Relaxed structures: I41md TaP(101) on Fm-3m Cu(111)

4 cells of TaP(101) on 14 of Cu(111), with [010] along [2-31]; the film is strained by +0.6% and −2.2% in the plane and +0.7% along its normal. The learned potential PET-MAD placed the film on the substrate, for up to three pairs of terminations. DFT then relaxed up to 6 Å on each side of the interface, with the rest of the substrate held and the rest of the film rigid, and the same atoms of each slab alone.

The interface (84 Cu, 32 P and 32 Ta atoms), relaxed in r2SCAN+rVV10:
148
Lattice="-1.262 6.5574 0 -11.3577 -2.1858 0 0 0 38.4" pbc="T T F"
Cu -10.095 -1.462 7.263
Cu -11.357 0.724 7.263
Cu -8.833 0.724 7.263
Cu -6.309 0.724 7.263
Cu -3.785 0.724 7.263
Cu -1.261 0.724 7.263
Cu -10.095 2.909 7.263
Cu -7.571 2.909 7.263
Cu -5.047 2.909 7.263
Cu -2.523 2.909 7.263
Cu -8.833 5.095 7.263
Cu -6.309 5.095 7.263
Cu -3.785 5.095 7.263
Cu -1.261 5.095 7.263
Cu -11.358 -0.734 9.29
Cu -8.834 -0.734 9.29
Cu -6.31 -0.734 9.29
Cu -10.096 1.452 9.29
Cu -7.572 1.452 9.29
Cu -5.048 1.452 9.29
Cu -2.524 1.452 9.29
Cu -11.358 3.638 9.29
Cu -8.834 3.638 9.29
Cu -6.31 3.638 9.29
Cu -3.786 3.638 9.29
Cu -1.262 3.638 9.29
Cu -5.048 5.824 9.29
Cu -2.524 5.824 9.29
Cu -11.353 -2.184 11.323
Cu -10.091 0.002 11.323
Cu -7.567 0.002 11.323
Cu -5.043 0.002 11.323
Cu -2.519 0.002 11.323
Cu -11.353 2.188 11.323
Cu -8.829 2.188 11.323
Cu -6.305 2.188 11.323
Cu -3.781 2.188 11.323
Cu -1.257 2.188 11.323
Cu -10.091 4.374 11.323
Cu -7.567 4.374 11.323
Cu -5.043 4.374 11.323
Cu -2.519 4.374 11.323
Cu -10.074 -1.444 13.324
Cu -1.269 0.7 13.347
Cu -11.352 0.751 13.34
Cu -10.068 2.929 13.334
Cu -8.811 0.733 13.374
Cu -6.323 0.733 13.385
Cu -3.792 0.719 13.367
Cu -7.561 2.906 13.429
Cu -5.056 2.921 13.393
Cu -2.513 2.895 13.391
Cu -8.823 5.092 13.386
Cu -6.315 5.097 13.405
Cu -3.792 5.076 13.358
Cu -1.26 5.08 13.377
Cu -11.359 -0.713 15.273
Cu -10.063 1.521 15.35
Cu -11.321 3.677 15.313
Cu -8.813 -0.698 15.429
Cu -6.344 -0.71 15.438
Cu -5.058 1.446 15.398
Cu -2.479 1.372 15.418
Cu -3.753 3.605 15.438
Cu -2.546 5.735 15.399
Cu -5.009 5.795 15.426
Cu -7.579 1.457 15.546
Cu -1.253 3.597 15.491
Cu -8.836 3.666 15.484
Cu -6.325 3.658 15.52
Cu -0.025 0.035 17.185
Cu -10.22 0.109 17.262
Cu -5.022 -0.052 17.369
Cu -3.689 2.08 17.355
Cu -11.349 2.305 17.361
Cu -4.939 4.298 17.516
Cu -10.174 4.531 17.532
Cu -1.283 2.099 17.581
Cu -6.305 2.183 17.598
Cu -8.786 2.313 17.638
Cu -7.668 4.511 17.581
Cu -2.368 -0.092 17.685
Cu -2.363 4.327 17.826
Cu -7.661 0.103 17.882
P -3.837 -0.71 19.293
P -9.666 -0.232 19.331
P -4.475 2.586 19.323
P -10.316 3.039 19.29
Ta -12.436 4.349 19.709
Ta -5.852 0.584 19.839
Ta -11.781 1.084 19.764
Ta -6.493 3.862 19.834
Ta -2.72 1.195 20.462
Ta -3.366 4.472 20.483
Ta -9.311 4.955 20.533
Ta -8.695 1.681 20.567
P -0.513 1.554 21.544
P -1.153 4.849 21.549
P -5.885 -1.128 21.625
P -6.515 2.146 21.627
P -2.814 -0.54 22.342
P -3.443 2.734 22.345
P -8.816 -0.036 22.387
P -9.453 3.252 22.39
Ta -4.878 0.757 22.932
Ta -10.893 1.272 22.913
Ta -5.512 4.036 22.932
Ta -11.524 4.551 22.918
Ta -1.825 1.337 23.692
Ta -7.827 1.871 23.724
Ta -2.457 4.618 23.693
Ta -8.456 5.149 23.725
P -10.97 -0.429 24.79
P -5.607 2.303 24.79
P -11.601 2.85 24.79
P -6.238 5.582 24.79
P -7.912 0.16 25.576
P -2.548 2.893 25.576
P -8.543 3.439 25.576
P -3.179 6.171 25.576
Ta -3.982 0.918 26.117
Ta -9.976 1.464 26.117
Ta -4.613 4.197 26.117
Ta -10.607 4.743 26.117
Ta -0.936 1.502 26.914
Ta -6.931 2.048 26.914
Ta -1.567 4.78 26.914
Ta -7.561 5.327 26.914
P -10.055 -0.251 27.937
P -4.691 2.481 27.937
P -10.686 3.028 27.937
P -5.322 5.76 27.937
P -7.008 0.332 28.837
P -1.645 3.064 28.837
P -7.639 3.611 28.837
P -2.276 6.343 28.837
Ta -3.128 1.081 29.349
Ta -9.123 1.628 29.349
Ta -3.759 4.36 29.349
Ta -9.754 4.907 29.349
Ta -11.27 -0.489 29.972
Ta -5.907 2.243 29.972
Ta -11.901 2.789 29.972
Ta -6.538 5.522 29.972
P -9.268 -0.097 31.209
P -3.905 2.635 31.209
P -9.899 3.181 31.209
P -4.536 5.913 31.209

The strained slab of I41md TaP(101) alone (32 P and 32 Ta atoms), relaxed in r2SCAN+rVV10:
64
Lattice="-1.262 6.5574 0 -11.3577 -2.1858 0 0 0 25.6" pbc="T T F"
P -9.727 -0.196 6.818
P -4.364 2.536 6.819
P -10.358 3.083 6.818
P -4.995 5.815 6.818
Ta -5.735 0.572 7.43
Ta -11.729 1.119 7.43
Ta -6.366 3.851 7.43
Ta -12.36 4.397 7.43
Ta -2.727 1.151 8.112
Ta -8.722 1.698 8.112
Ta -3.358 4.43 8.112
Ta -9.352 4.976 8.112
P -0.521 1.576 9.183
P -6.516 2.122 9.183
P -1.152 4.854 9.183
P -7.147 5.401 9.184
P -8.8 -0.018 9.971
P -3.437 2.715 9.971
P -9.431 3.261 9.971
P -4.068 5.993 9.971
Ta -4.881 0.737 10.517
Ta -10.876 1.283 10.517
Ta -5.512 4.015 10.517
Ta -11.507 4.562 10.517
Ta -1.813 1.327 11.31
Ta -7.807 1.874 11.31
Ta -2.443 4.606 11.31
Ta -8.438 5.152 11.31
P -10.956 -0.433 12.393
P -5.592 2.299 12.393
P -11.587 2.846 12.393
P -6.223 5.578 12.393
P -7.897 0.156 13.18
P -2.534 2.889 13.18
P -8.528 3.435 13.18
P -3.165 6.167 13.18
Ta -3.968 0.914 13.72
Ta -9.962 1.46 13.72
Ta -4.599 4.192 13.72
Ta -10.593 4.739 13.72
Ta -0.922 1.498 14.517
Ta -6.916 2.044 14.517
Ta -1.553 4.776 14.517
Ta -7.547 5.323 14.517
P -10.04 -0.255 15.54
P -4.677 2.477 15.54
P -10.671 3.024 15.54
P -5.308 5.756 15.54
P -6.994 0.328 16.44
P -1.63 3.06 16.44
P -7.625 3.607 16.44
P -2.261 6.339 16.44
Ta -3.114 1.077 16.953
Ta -9.108 1.624 16.953
Ta -3.745 4.356 16.953
Ta -9.739 4.902 16.953
Ta -11.256 -0.493 17.576
Ta -5.892 2.239 17.576
Ta -11.887 2.785 17.576
Ta -6.523 5.518 17.576
P -9.254 -0.101 18.812
P -3.891 2.631 18.812
P -9.885 3.177 18.812
P -4.522 5.909 18.812

The interface (84 Cu, 32 P and 32 Ta atoms), relaxed in r2SCAN+rVV10:
148
Lattice="-1.262 6.5574 0 -11.3577 -2.1858 0 0 0 38.4" pbc="T T F"
Cu -10.095 -1.462 7.544
Cu -11.357 0.724 7.544
Cu -8.833 0.724 7.544
Cu -6.309 0.724 7.544
Cu -3.785 0.724 7.544
Cu -1.261 0.724 7.544
Cu -10.095 2.909 7.544
Cu -7.571 2.909 7.544
Cu -5.047 2.909 7.544
Cu -2.523 2.909 7.544
Cu -8.833 5.095 7.544
Cu -6.309 5.095 7.544
Cu -3.785 5.095 7.544
Cu -1.261 5.095 7.544
Cu -11.358 -0.734 9.572
Cu -8.834 -0.734 9.572
Cu -6.31 -0.734 9.572
Cu -10.096 1.452 9.572
Cu -7.572 1.452 9.572
Cu -5.048 1.452 9.572
Cu -2.524 1.452 9.572
Cu -11.358 3.638 9.572
Cu -8.834 3.638 9.572
Cu -6.31 3.638 9.572
Cu -3.786 3.638 9.572
Cu -1.262 3.638 9.572
Cu -5.048 5.824 9.572
Cu -2.524 5.824 9.572
Cu -11.353 -2.184 11.604
Cu -10.091 0.002 11.604
Cu -7.567 0.002 11.604
Cu -5.043 0.002 11.604
Cu -2.519 0.002 11.604
Cu -11.353 2.188 11.604
Cu -8.829 2.188 11.604
Cu -6.305 2.188 11.604
Cu -3.781 2.188 11.604
Cu -1.257 2.188 11.604
Cu -10.091 4.374 11.604
Cu -7.567 4.374 11.604
Cu -5.043 4.374 11.604
Cu -2.519 4.374 11.604
Cu -10.085 -1.431 13.617
Cu -11.356 0.732 13.619
Cu -8.788 0.709 13.64
Cu -10.071 2.92 13.631
Cu -2.52 2.9 13.634
Cu -3.791 5.096 13.644
Cu -1.274 5.104 13.63
Cu -6.302 0.726 13.703
Cu -1.273 0.721 13.665
Cu -3.788 0.755 13.672
Cu -7.588 2.9 13.685
Cu -5.064 2.913 13.659
Cu -8.813 5.072 13.689
Cu -6.32 5.113 13.655
Cu -10.035 1.432 15.582
Cu -1.268 3.621 15.648
Cu -11.335 3.695 15.573
Cu -11.357 -0.722 15.66
Cu -8.79 -0.736 15.714
Cu -3.784 -0.677 15.656
Cu -3.746 3.59 15.657
Cu -6.353 3.665 15.676
Cu -2.554 5.776 15.721
Cu -6.338 -0.736 15.781
Cu -7.577 1.466 15.803
Cu -5.052 1.481 15.793
Cu -2.492 1.453 15.787
Cu -8.85 3.592 15.876
Cu -11.258 2.245 17.412
Cu -4.925 4.389 17.508
Cu -1.261 6.465 17.614
Cu -10.054 0.075 17.654
Cu -5.053 -0.08 17.777
Cu -2.459 0.001 17.831
Cu -1.141 2.179 17.836
Cu -6.373 2.377 17.792
Cu -7.581 0.136 17.916
Cu -3.704 2.174 17.913
Cu -2.454 4.296 17.866
Cu -10.12 4.46 17.862
Cu -7.708 4.427 17.986
Cu -8.945 2.24 18.426
P -5.865 4.627 19.443
P -10.608 -1.353 19.452
P -5.252 1.37 19.466
P -11.312 1.799 19.484
P -3.002 3.482 20.049
P -2.405 0.186 20.123
P -8.348 0.696 20.102
P -9.029 4.028 20.076
Ta -6.289 -0.573 20.69
Ta -6.956 2.721 20.718
Ta -1.588 5.462 20.707
Ta -0.961 2.137 20.779
Ta -9.345 -1.159 21.518
Ta -3.966 1.606 21.514
Ta -9.955 2.122 21.497
Ta -4.603 4.852 21.517
P -0.184 0.595 22.591
P -6.181 1.155 22.57
P -0.814 3.903 22.573
P -6.817 4.438 22.568
P -3.247 0.023 23.369
P -9.242 0.568 23.367
P -3.874 3.304 23.377
P -9.867 3.843 23.368
Ta -7.172 -0.734 23.909
Ta -1.805 1.998 23.914
Ta -7.804 2.542 23.908
Ta -2.441 5.275 23.916
Ta -10.237 -1.32 24.704
Ta -4.874 1.412 24.704
Ta -10.868 1.958 24.704
Ta -5.505 4.691 24.704
P -1.097 0.428 25.779
P -7.092 0.975 25.779
P -1.728 3.707 25.779
P -7.723 4.253 25.779
P -4.221 -0.169 26.575
P -10.216 0.378 26.575
P -4.852 3.11 26.575
P -10.847 3.656 26.575
Ta -8.125 -0.921 27.061
Ta -2.762 1.811 27.061
Ta -8.756 2.358 27.061
Ta -3.393 5.09 27.061
Ta -11.168 -1.508 27.947
Ta -5.804 1.225 27.947
Ta -11.799 1.771 27.947
Ta -6.435 4.503 27.947
P -2.084 0.244 28.855
P -8.079 0.79 28.855
P -2.716 3.522 28.855
P -8.71 4.069 28.855
P -5.101 -0.34 29.943
P -11.095 0.207 29.943
P -5.731 2.939 29.943
P -11.726 3.485 29.943
Ta -8.919 -1.072 30.253
Ta -3.556 1.66 30.253
Ta -9.55 2.206 30.253
Ta -4.187 4.939 30.253
Ta -0.996 0.453 30.925
Ta -6.991 0.999 30.925
Ta -1.627 3.731 30.925
Ta -7.622 4.278 30.925

The strained slab of I41md TaP(101) alone (32 P and 32 Ta atoms), relaxed in r2SCAN+rVV10:
64
Lattice="-1.262 6.5574 0 -11.3577 -2.1858 0 0 0 25.6" pbc="T T F"
P -10.562 -1.397 7.045
P -5.199 1.335 7.045
P -11.193 1.882 7.045
P -5.83 4.614 7.045
P -2.349 0.184 7.769
P -8.344 0.73 7.769
P -2.98 3.462 7.769
P -8.975 4.009 7.769
Ta -6.254 -0.568 8.326
Ta -0.89 2.164 8.326
Ta -6.885 2.711 8.326
Ta -1.521 5.443 8.326
Ta -9.314 -1.157 9.095
Ta -3.951 1.576 9.095
Ta -9.945 2.122 9.095
Ta -4.582 4.854 9.095
P -0.178 0.601 10.205
P -6.172 1.148 10.205
P -0.809 3.88 10.205
P -6.803 4.426 10.205
P -3.246 0.011 11.011
P -9.241 0.558 11.011
P -3.877 3.29 11.011
P -9.872 3.836 11.011
Ta -7.174 -0.746 11.561
Ta -1.811 1.986 11.561
Ta -7.805 2.532 11.561
Ta -2.442 5.264 11.561
Ta -10.233 -1.331 12.352
Ta -4.87 1.402 12.352
Ta -10.864 1.948 12.352
Ta -5.501 4.68 12.352
P -1.094 0.418 13.427
P -7.088 0.964 13.427
P -1.725 3.697 13.427
P -7.719 4.243 13.427
P -4.218 -0.179 14.223
P -10.212 0.367 14.223
P -4.848 3.1 14.223
P -10.843 3.646 14.223
Ta -8.121 -0.931 14.708
Ta -2.758 1.801 14.708
Ta -8.752 2.348 14.708
Ta -3.389 5.08 14.708
Ta -11.164 -1.518 15.595
Ta -5.801 1.214 15.595
Ta -11.795 1.761 15.595
Ta -6.432 4.493 15.595
P -2.081 0.233 16.503
P -8.075 0.78 16.503
P -2.712 3.512 16.503
P -8.706 4.058 16.503
P -5.097 -0.35 17.591
P -11.091 0.196 17.591
P -5.728 2.928 17.591
P -11.722 3.475 17.591
Ta -8.915 -1.083 17.901
Ta -3.552 1.649 17.901
Ta -9.546 2.196 17.901
Ta -4.183 4.928 17.901
Ta -0.993 0.442 18.573
Ta -6.987 0.989 18.573
Ta -1.623 3.721 18.573
Ta -7.618 4.267 18.573
